Relaxed structures from a DFT study of Nb on Mo's site in free-standing monolayer 2H-MoTe2

They can include metastable forms and reference structures, such as a clean host or a free molecule. Learned potentials proposed many of the starting structures, and made any amorphous part.

A slab (Mo35NbTe72, net moment 1 μB), relaxed in rev-vdW-DF2:
108
Lattice="21.2289 0 0 -10.6145 18.3848 0 0 0 20" pbc="T T F"
Te 3.536 2.041 8.193
Te 7.079 2.042 8.188
Te 10.613 2.042 8.191
Te 14.152 2.041 8.19
Te 17.7 2.038 8.21
Te 0.001 2.085 8.166
Te -1.772 5.127 8.176
Te 1.772 5.12 8.191
Te 5.306 5.106 8.196
Te 8.846 5.108 8.191
Te 12.385 5.106 8.194
Te 15.923 5.107 8.19
Te -3.537 8.174 8.192
Te 0 8.176 8.193
Te 3.539 8.178 8.186
Te 7.076 8.172 8.192
Te 10.614 8.171 8.191
Te 14.152 8.173 8.191
Te -5.303 11.233 8.19
Te -1.768 11.238 8.189
Te 1.769 11.236 8.191
Te 5.302 11.232 8.186
Te 8.845 11.237 8.196
Te 12.386 11.233 8.188
Te -7.07 14.292 8.195
Te -3.532 14.295 8.186
Te -0.001 14.297 8.189
Te 3.534 14.297 8.193
Te 7.067 14.291 8.192
Te 10.615 14.302 8.193
Te -8.812 17.344 8.152
Te 8.809 17.342 8.167
Te -5.298 17.362 8.195
Te -1.766 17.36 8.19
Te 1.767 17.361 8.193
Te 5.288 17.357 8.176
Mo 7.087 0.003 10.001
Mo 10.614 -0.001 10.001
Mo -1.761 3.113 10
Mo 1.781 3.083 10
Mo 5.312 3.056 10.001
Mo 8.844 3.066 10.001
Mo 12.382 3.059 10.001
Mo 15.915 3.067 10.001
Mo -3.535 6.129 10.001
Mo -0.009 6.132 10.001
Mo 3.538 6.145 10.001
Mo 7.078 6.129 10.001
Mo 10.614 6.128 10.001
Mo 14.156 6.132 10.001
Mo -5.306 9.192 10.001
Mo -1.769 9.2 10.001
Mo 1.772 9.194 10.001
Mo 5.305 9.194 10.001
Mo 8.846 9.191 10.001
Mo 12.382 9.192 10.001
Mo 7.062 12.249 10.001
Mo 14.156 12.246 10.001
Mo -3.534 12.257 10.001
Mo 0 12.256 10.002
Mo 3.538 12.254 10.002
Mo 10.624 12.257 10.001
Mo -8.839 15.32 10
Mo -5.291 15.312 10.001
Mo -1.768 15.317 10.001
Mo 1.763 15.316 10.002
Mo 5.3 15.327 10.001
Mo 8.836 15.303 10.001
Nb -10.603 18.379 10
Mo -7.073 18.38 10
Mo 3.538 18.382 10.001
Mo 7.038 18.353 10
Te 3.536 2.04 11.808
Te 7.079 2.042 11.814
Te 10.613 2.042 11.812
Te 14.152 2.042 11.812
Te 17.7 2.038 11.791
Te 0.001 2.085 11.833
Te -1.772 5.126 11.826
Te 1.772 5.119 11.81
Te 5.306 5.106 11.806
Te 8.846 5.108 11.812
Te 12.385 5.106 11.808
Te 15.923 5.107 11.812
Te -3.537 8.174 11.81
Te 0 8.175 11.81
Te 3.539 8.177 11.816
Te 7.076 8.172 11.811
Te 10.614 8.171 11.812
Te 14.152 8.173 11.812
Te -5.303 11.234 11.812
Te -1.768 11.237 11.814
Te 1.768 11.236 11.812
Te 5.302 11.232 11.817
Te 8.846 11.237 11.807
Te 12.386 11.233 11.814
Te -7.071 14.293 11.806
Te -3.532 14.296 11.817
Te -0.002 14.297 11.814
Te 3.534 14.297 11.81
Te 7.068 14.292 11.81
Te 10.616 14.303 11.808
Te -8.812 17.344 11.848
Te 8.81 17.343 11.834
Te -5.299 17.362 11.806
Te -1.766 17.36 11.812
Te 1.767 17.361 11.81
Te 5.289 17.357 11.826

A slab (Mo80NbTe162, net moment 1 μB), relaxed in r2SCAN+rVV10:
243
Lattice="31.8562 0 0 -15.9281 27.5883 0 0 0 20" pbc="T T F"
Te 3.542 2.042 8.206
Te 7.084 2.044 8.202
Te 10.62 2.043 8.209
Te 14.159 2.043 8.207
Te 17.697 2.043 8.208
Te 21.234 2.044 8.204
Te 24.774 2.042 8.204
Te 28.324 2.039 8.231
Te 0.004 2.088 8.19
Te -1.773 5.135 8.184
Te 1.775 5.125 8.207
Te 5.31 5.111 8.213
Te 8.851 5.11 8.206
Te 12.389 5.109 8.207
Te 15.927 5.109 8.207
Te 19.466 5.11 8.206
Te 23.007 5.109 8.212
Te 26.546 5.111 8.205
Te -3.542 8.179 8.212
Te 0.002 8.182 8.211
Te 3.543 8.185 8.2
Te 7.08 8.177 8.207
Te 10.619 8.175 8.208
Te 14.158 8.175 8.207
Te 17.697 8.175 8.208
Te 21.236 8.175 8.206
Te 24.775 8.177 8.204
Te -5.31 11.243 8.207
Te -1.77 11.245 8.204
Te 1.77 11.244 8.208
Te 5.31 11.243 8.207
Te 8.849 11.241 8.206
Te 12.388 11.24 8.207
Te 15.928 11.24 8.207
Te 19.467 11.24 8.207
Te 23.007 11.24 8.208
Te -7.079 14.306 8.206
Te -3.539 14.306 8.207
Te 0 14.307 8.207
Te 3.54 14.307 8.206
Te 7.079 14.305 8.207
Te 10.618 14.304 8.206
Te 14.158 14.305 8.208
Te 17.698 14.304 8.207
Te 21.238 14.305 8.207
Te -8.846 17.369 8.206
Te -5.308 17.37 8.207
Te -1.769 17.371 8.206
Te 1.77 17.371 8.207
Te 5.307 17.369 8.206
Te 8.846 17.368 8.207
Te 12.387 17.369 8.207
Te 15.928 17.368 8.206
Te 19.469 17.37 8.209
Te -10.613 20.432 8.206
Te -7.076 20.434 8.208
Te -3.537 20.435 8.206
Te 0 20.435 8.206
Te 3.538 20.435 8.207
Te 7.076 20.433 8.208
Te 10.612 20.428 8.201
Te 14.157 20.435 8.213
Te 17.7 20.431 8.203
Te -12.384 23.492 8.214
Te -8.843 23.497 8.202
Te -5.307 23.499 8.208
Te -1.769 23.5 8.207
Te 1.769 23.5 8.207
Te 5.305 23.498 8.204
Te 8.844 23.496 8.211
Te 12.377 23.49 8.208
Te 15.931 23.5 8.207
Te -14.118 26.543 8.155
Te 14.122 26.542 8.19
Te -10.609 26.567 8.214
Te -7.073 26.564 8.206
Te -3.537 26.565 8.206
Te 0 26.566 8.206
Te 3.537 26.565 8.207
Te 7.073 26.566 8.212
Te 10.594 26.556 8.184
Mo 3.537 -0.002 10
Mo 7.094 0.006 10.001
Mo 14.159 -0.001 10.001
Mo 17.696 -0.002 10.001
Mo 21.23 0.005 10.001
Mo 24.782 -0.002 10.001
Mo -1.762 3.132 10
Mo 1.792 3.087 10
Mo 5.315 3.057 10.001
Mo 8.848 3.068 10.001
Mo 12.39 3.067 10.001
Mo 15.928 3.066 10.001
Mo 19.469 3.066 10.001
Mo 23.004 3.057 10.001
Mo 26.533 3.073 10.001
Mo -3.535 6.127 10.001
Mo -0.012 6.132 10.001
Mo 7.085 6.135 10.001
Mo 10.62 6.13 10.001
Mo 14.158 6.132 10.001
Mo 17.697 6.13 10.001
Mo 21.233 6.133 10.001
Mo 24.782 6.138 10.001
Mo 3.54 6.152 10.001
Mo -1.769 9.207 10.001
Mo 1.778 9.201 10.001
Mo 5.308 9.2 10.001
Mo 8.849 9.199 10.001
Mo 12.389 9.197 10.001
Mo 15.928 9.196 10.001
Mo 19.468 9.197 10.001
Mo 23.007 9.195 10.001
Mo 26.539 9.2 10.001
Mo -7.079 12.264 10.001
Mo -3.538 12.262 10.001
Mo -0.002 12.264 10.001
Mo 3.54 12.266 10.001
Mo 7.08 12.263 10.001
Mo 10.618 12.262 10.001
Mo 14.158 12.261 10.001
Mo 17.697 12.261 10.001
Mo 21.237 12.261 10.001
Mo -8.848 15.326 10.001
Mo -5.309 15.326 10.001
Mo -1.769 15.328 10.001
Mo 1.77 15.327 10.001
Mo 5.308 15.327 10.001
Mo 8.849 15.325 10.001
Mo 12.386 15.325 10.001
Mo 15.929 15.326 10.001
Mo 19.468 15.324 10.001
Mo -10.613 18.389 10.001
Mo -7.078 18.39 10.001
Mo -3.538 18.392 10.001
Mo 0 18.392 10.001
Mo 3.539 18.391 10.001
Mo 7.075 18.389 10.001
Mo 10.616 18.39 10.001
Mo 14.158 18.386 10.001
Mo 17.695 18.391 10.001
Mo 8.849 21.448 10.002
Mo 12.37 21.447 10.001
Mo 19.471 21.441 10.001
Mo -8.845 21.458 10.001
Mo -5.305 21.455 10.001
Mo -1.769 21.456 10.001
Mo 1.769 21.456 10.001
Mo 5.307 21.458 10.001
Mo 15.938 21.457 10.001
Mo -14.158 24.527 10
Mo -10.604 24.514 10.001
Mo -7.077 24.519 10.001
Mo -3.537 24.523 10.001
Mo 0.001 24.523 10.001
Mo 3.54 24.521 10.001
Mo 7.07 24.517 10.002
Mo 10.611 24.534 10.001
Mo 14.151 24.495 10.001
Mo 12.334 27.548 10
Nb -15.893 27.569 10
Mo -5.304 27.585 10.001
Te 3.541 2.042 11.794
Te 7.084 2.044 11.799
Te 10.62 2.043 11.793
Te 14.159 2.043 11.796
Te 17.697 2.043 11.795
Te 21.234 2.044 11.799
Te 24.775 2.043 11.798
Te 28.324 2.039 11.77
Te 0.004 2.088 11.81
Te -1.773 5.135 11.818
Te 1.775 5.124 11.794
Te 5.31 5.11 11.789
Te 8.851 5.11 11.797
Te 12.389 5.109 11.796
Te 15.927 5.109 11.796
Te 19.466 5.11 11.796
Te 23.007 5.109 11.79
Te 26.547 5.111 11.798
Te -3.542 8.179 11.791
Te 0.002 8.181 11.791
Te 3.543 8.184 11.802
Te 7.08 8.177 11.796
Te 10.619 8.175 11.795
Te 14.158 8.175 11.796
Te 17.697 8.175 11.795
Te 21.236 8.175 11.796
Te 24.775 8.177 11.799
Te -5.31 11.243 11.796
Te -1.77 11.245 11.799
Te 1.77 11.244 11.795
Te 5.31 11.243 11.795
Te 8.849 11.241 11.797
Te 12.388 11.24 11.796
Te 15.928 11.24 11.796
Te 19.467 11.24 11.796
Te 23.007 11.24 11.795
Te -7.079 14.306 11.796
Te -3.539 14.306 11.795
Te 0 14.307 11.796
Te 3.54 14.307 11.797
Te 7.079 14.305 11.796
Te 10.618 14.304 11.797
Te 14.158 14.305 11.795
Te 17.698 14.304 11.796
Te 21.238 14.305 11.796
Te -8.846 17.369 11.797
Te -5.308 17.37 11.796
Te -1.769 17.371 11.796
Te 1.77 17.371 11.796
Te 5.307 17.369 11.797
Te 8.846 17.368 11.795
Te 12.387 17.369 11.796
Te 15.928 17.368 11.797
Te 19.469 17.37 11.793
Te -10.613 20.432 11.797
Te -7.076 20.434 11.795
Te -3.537 20.435 11.796
Te 0 20.435 11.796
Te 3.538 20.435 11.796
Te 7.076 20.433 11.795
Te 10.612 20.428 11.802
Te 14.158 20.435 11.789
Te 17.7 20.431 11.8
Te -12.385 23.493 11.787
Te -8.843 23.497 11.8
Te -5.307 23.499 11.795
Te -1.769 23.5 11.796
Te 1.769 23.5 11.795
Te 5.305 23.498 11.799
Te 8.844 23.496 11.792
Te 12.378 23.49 11.795
Te 15.931 23.501 11.795
Te -14.118 26.544 11.845
Te 14.122 26.542 11.811
Te -10.61 26.567 11.787
Te -7.073 26.564 11.797
Te -3.537 26.565 11.797
Te 0 26.566 11.796
Te 3.537 26.565 11.796
Te 7.074 26.566 11.791
Te 10.595 26.557 11.818

A slab (Mo35NbTe72, charge -1), relaxed in rev-vdW-DF2:
108
Lattice="21.2289 0 0 -10.6145 18.3848 0 0 0 20" pbc="T T F"
Te 3.533 2.039 8.2
Te 7.077 2.041 8.197
Te 10.615 2.04 8.2
Te 14.153 2.039 8.199
Te 17.697 2.038 8.202
Te 0 2.085 8.162
Te -1.771 5.121 8.191
Te 1.772 5.122 8.19
Te 5.306 5.108 8.197
Te 8.845 5.107 8.199
Te 12.384 5.106 8.199
Te 15.924 5.107 8.197
Te -3.537 8.177 8.194
Te 0.001 8.179 8.195
Te 3.537 8.178 8.196
Te 7.075 8.173 8.2
Te 10.614 8.173 8.2
Te 14.154 8.172 8.198
Te -5.302 11.234 8.195
Te -1.766 11.237 8.197
Te 1.767 11.237 8.199
Te 5.301 11.234 8.199
Te 8.843 11.238 8.199
Te 12.385 11.237 8.197
Te -7.065 14.29 8.191
Te -3.531 14.296 8.196
Te 0 14.297 8.2
Te 3.532 14.296 8.199
Te 7.064 14.29 8.196
Te 10.614 14.307 8.203
Te -8.808 17.341 8.161
Te 8.807 17.341 8.163
Te -5.293 17.358 8.193
Te -1.764 17.359 8.197
Te 1.765 17.359 8.198
Te 5.293 17.357 8.196
Nb 0 -0.001 9.998
Mo -1.77 3.09 10
Mo 1.771 3.09 9.999
Mo 5.309 3.064 10.003
Mo 8.845 3.063 10.007
Mo 12.384 3.063 10.007
Mo 15.921 3.064 10.004
Mo -3.538 6.139 10.004
Mo 0 6.14 10.002
Mo 3.538 6.14 10.004
Mo 7.076 6.13 10.006
Mo 10.615 6.129 10.007
Mo 14.154 6.129 10.006
Mo -5.304 9.194 10.006
Mo -1.768 9.197 10.006
Mo 1.769 9.197 10.007
Mo 5.304 9.194 10.008
Mo 8.844 9.194 10.008
Mo 12.385 9.193 10.006
Mo -7.067 12.251 10.005
Mo -3.533 12.255 10.007
Mo 0 12.256 10.009
Mo 3.533 12.255 10.01
Mo 7.067 12.251 10.008
Mo 10.614 12.255 10.005
Mo -8.822 15.307 10.001
Mo -5.296 15.313 10.004
Mo -1.766 15.318 10.008
Mo 1.765 15.318 10.01
Mo 5.296 15.314 10.008
Mo 8.823 15.308 10.003
Mo -7.055 18.373 10
Mo -3.527 18.38 10.005
Mo 0 18.38 10.009
Mo 3.528 18.38 10.008
Mo 7.054 18.372 10.003
Te 3.529 2.038 11.8
Te 7.073 2.041 11.813
Te 10.614 2.042 11.815
Te 14.156 2.041 11.814
Te 17.701 2.038 11.802
Te 0.001 2.083 11.835
Te -1.77 5.118 11.813
Te 1.77 5.117 11.812
Te 5.304 5.106 11.812
Te 8.844 5.107 11.815
Te 12.386 5.107 11.815
Te 15.926 5.106 11.813
Te -3.537 8.175 11.816
Te 0 8.175 11.815
Te 3.537 8.174 11.818
Te 7.075 8.172 11.815
Te 10.615 8.173 11.815
Te 14.155 8.172 11.814
Te -5.304 11.234 11.816
Te -1.769 11.235 11.818
Te 1.767 11.235 11.82
Te 5.303 11.234 11.819
Te 8.845 11.239 11.815
Te 12.385 11.239 11.813
Te -7.067 14.293 11.814
Te -3.535 14.297 11.817
Te -0.001 14.297 11.819
Te 3.533 14.297 11.82
Te 7.068 14.293 11.818
Te 10.616 14.31 11.802
Te -8.81 17.343 11.837
Te 8.811 17.344 11.839
Te -5.298 17.36 11.812
Te -1.767 17.361 11.818
Te 1.766 17.361 11.82
Te 5.297 17.36 11.817

A slab (Mo80NbTe162, charge -1), relaxed in r2SCAN+rVV10:
243
Lattice="31.8562 0 0 -15.9281 27.5883 0 0 0 20" pbc="T T F"
Te 3.536 2.041 8.215
Te 7.082 2.041 8.218
Te 10.622 2.041 8.228
Te 14.16 2.042 8.233
Te 17.697 2.042 8.233
Te 21.234 2.041 8.228
Te 24.774 2.041 8.218
Te 28.321 2.041 8.215
Te 0 2.089 8.173
Te -1.773 5.129 8.208
Te 1.773 5.129 8.208
Te 5.309 5.113 8.218
Te 8.85 5.109 8.226
Te 12.389 5.108 8.232
Te 15.928 5.108 8.235
Te 19.467 5.108 8.232
Te 23.006 5.109 8.226
Te 26.547 5.112 8.218
Te -3.54 8.187 8.221
Te 0 8.19 8.22
Te 3.54 8.187 8.221
Te 7.079 8.178 8.228
Te 10.619 8.175 8.232
Te 14.158 8.174 8.235
Te 17.698 8.174 8.235
Te 21.238 8.175 8.232
Te 24.777 8.178 8.228
Te -5.309 11.246 8.231
Te -1.769 11.25 8.23
Te 1.77 11.25 8.23
Te 5.309 11.246 8.231
Te 8.848 11.242 8.233
Te 12.388 11.24 8.235
Te 15.928 11.24 8.235
Te 19.468 11.24 8.235
Te 23.008 11.242 8.233
Te -7.077 14.307 8.234
Te -3.538 14.309 8.235
Te 0 14.311 8.236
Te 3.538 14.309 8.236
Te 7.077 14.307 8.235
Te 10.617 14.305 8.233
Te 14.157 14.305 8.232
Te 17.699 14.305 8.232
Te 21.24 14.305 8.233
Te -8.843 17.368 8.231
Te -5.305 17.37 8.236
Te -1.768 17.371 8.238
Te 1.768 17.371 8.238
Te 5.305 17.37 8.236
Te 8.843 17.368 8.231
Te 12.385 17.369 8.228
Te 15.928 17.37 8.226
Te 19.471 17.369 8.228
Te -10.608 20.429 8.221
Te -7.07 20.431 8.23
Te -3.535 20.433 8.236
Te 0 20.434 8.238
Te 3.535 20.433 8.236
Te 7.071 20.431 8.23
Te 10.608 20.429 8.222
Te 14.155 20.435 8.218
Te 17.701 20.434 8.218
Te -12.373 23.489 8.209
Te -8.835 23.493 8.22
Te -5.301 23.496 8.23
Te -1.767 23.498 8.236
Te 1.767 23.498 8.236
Te 5.301 23.496 8.23
Te 8.836 23.493 8.221
Te 12.373 23.489 8.21
Te 15.928 23.506 8.216
Te -14.119 26.544 8.173
Te 14.119 26.544 8.173
Te -10.6 26.559 8.209
Te -7.068 26.56 8.221
Te -3.534 26.563 8.231
Te 0 26.563 8.235
Te 3.534 26.563 8.231
Te 7.068 26.56 8.222
Te 10.6 26.559 8.21
Nb 0 0 9.992
Mo 14.16 -0.002 10.028
Mo 17.696 -0.002 10.028
Mo -1.771 3.093 9.998
Mo 1.771 3.093 9.997
Mo 5.311 3.066 10.006
Mo 8.849 3.064 10.017
Mo 12.389 3.064 10.025
Mo 15.928 3.064 10.028
Mo 19.467 3.064 10.025
Mo 23.007 3.064 10.017
Mo 26.546 3.066 10.006
Mo -3.54 6.145 10.009
Mo 0 6.146 10.006
Mo 3.54 6.145 10.009
Mo 7.078 6.132 10.017
Mo 10.618 6.13 10.024
Mo 14.158 6.13 10.028
Mo 17.698 6.13 10.028
Mo 21.238 6.13 10.024
Mo 24.778 6.132 10.017
Mo -5.309 9.202 10.021
Mo -1.77 9.206 10.018
Mo 1.77 9.206 10.018
Mo 5.309 9.202 10.021
Mo 8.848 9.197 10.025
Mo 12.388 9.196 10.028
Mo 15.928 9.196 10.029
Mo 19.469 9.196 10.028
Mo 23.009 9.197 10.025
Mo -7.078 12.264 10.027
Mo -3.539 12.266 10.027
Mo 0 12.267 10.027
Mo 3.539 12.266 10.027
Mo 7.078 12.264 10.027
Mo 10.617 12.262 10.028
Mo 14.158 12.262 10.028
Mo 17.698 12.262 10.028
Mo 21.239 12.262 10.028
Mo -8.846 15.327 10.027
Mo -5.308 15.328 10.03
Mo -1.769 15.329 10.032
Mo 1.769 15.329 10.032
Mo 5.308 15.328 10.03
Mo 8.847 15.327 10.028
Mo 12.387 15.327 10.025
Mo 15.928 15.328 10.024
Mo 19.469 15.327 10.025
Mo -10.613 18.39 10.021
Mo -7.075 18.39 10.027
Mo -3.537 18.392 10.032
Mo 0 18.392 10.034
Mo 3.537 18.392 10.032
Mo 7.075 18.39 10.027
Mo 10.613 18.39 10.021
Mo 14.156 18.393 10.017
Mo 17.7 18.393 10.017
Mo -12.377 21.45 10.01
Mo 12.377 21.449 10.01
Mo -8.84 21.453 10.018
Mo -5.304 21.454 10.027
Mo -1.768 21.456 10.032
Mo 1.768 21.456 10.032
Mo 5.304 21.455 10.027
Mo 8.84 21.453 10.019
Mo 15.928 21.456 10.006
Mo -14.135 24.509 9.998
Mo -10.605 24.514 10.007
Mo -7.071 24.518 10.019
Mo -3.536 24.52 10.027
Mo 0 24.521 10.03
Mo 3.536 24.52 10.027
Mo 7.071 24.518 10.019
Mo 10.605 24.515 10.008
Mo 14.135 24.509 9.998
Mo -12.365 27.576 9.998
Mo -8.835 27.582 10.01
Mo -5.305 27.584 10.021
Mo 5.305 27.585 10.021
Mo 8.836 27.582 10.01
Mo 12.365 27.576 9.998
Te 3.528 2.037 11.784
Te 7.072 2.039 11.803
Te 10.614 2.041 11.814
Te 14.157 2.042 11.821
Te 17.699 2.042 11.82
Te 21.242 2.041 11.814
Te 24.784 2.04 11.803
Te 28.328 2.037 11.784
Te 0 2.083 11.816
Te -1.77 5.118 11.799
Te 1.77 5.118 11.799
Te 5.302 5.105 11.802
Te 8.843 5.106 11.812
Te 12.385 5.107 11.819
Te 15.928 5.108 11.821
Te 19.471 5.107 11.819
Te 23.013 5.106 11.812
Te 26.554 5.105 11.803
Te -3.537 8.177 11.811
Te 0 8.177 11.809
Te 3.538 8.177 11.812
Te 7.075 8.172 11.814
Te 10.615 8.172 11.819
Te 14.157 8.174 11.822
Te 17.699 8.174 11.822
Te 21.241 8.172 11.819
Te 24.781 8.172 11.814
Te -5.308 11.24 11.819
Te -1.769 11.241 11.819
Te 1.769 11.241 11.819
Te 5.308 11.24 11.819
Te 8.847 11.239 11.82
Te 12.387 11.24 11.821
Te 15.928 11.241 11.822
Te 19.469 11.24 11.821
Te 23.009 11.239 11.82
Te -7.079 14.305 11.822
Te -3.539 14.305 11.824
Te 0 14.305 11.825
Te 3.539 14.305 11.824
Te 7.079 14.305 11.823
Te 10.618 14.307 11.82
Te 14.158 14.309 11.819
Te 17.698 14.309 11.819
Te 21.238 14.307 11.82
Te -8.848 17.371 11.819
Te -5.309 17.371 11.824
Te -1.77 17.37 11.827
Te 1.77 17.37 11.827
Te 5.309 17.371 11.824
Te 8.848 17.371 11.82
Te 12.389 17.375 11.814
Te 15.928 17.377 11.812
Te 19.468 17.375 11.814
Te -10.615 20.436 11.811
Te -7.078 20.436 11.819
Te -3.539 20.436 11.825
Te 0 20.436 11.827
Te 3.539 20.435 11.825
Te 7.078 20.436 11.819
Te 10.615 20.436 11.812
Te 14.158 20.444 11.804
Te 17.698 20.444 11.803
Te -12.38 23.496 11.8
Te -8.846 23.499 11.809
Te -5.309 23.5 11.819
Te -1.77 23.501 11.824
Te 1.77 23.501 11.824
Te 5.309 23.5 11.819
Te 8.846 23.499 11.81
Te 12.381 23.496 11.8
Te 15.929 23.515 11.784
Te -14.124 26.547 11.817
Te 14.124 26.547 11.817
Te -10.611 26.562 11.799
Te -7.078 26.563 11.812
Te -3.54 26.565 11.82
Te 0 26.566 11.823
Te 3.54 26.565 11.82
Te 7.078 26.563 11.812
Te 10.611 26.562 11.8
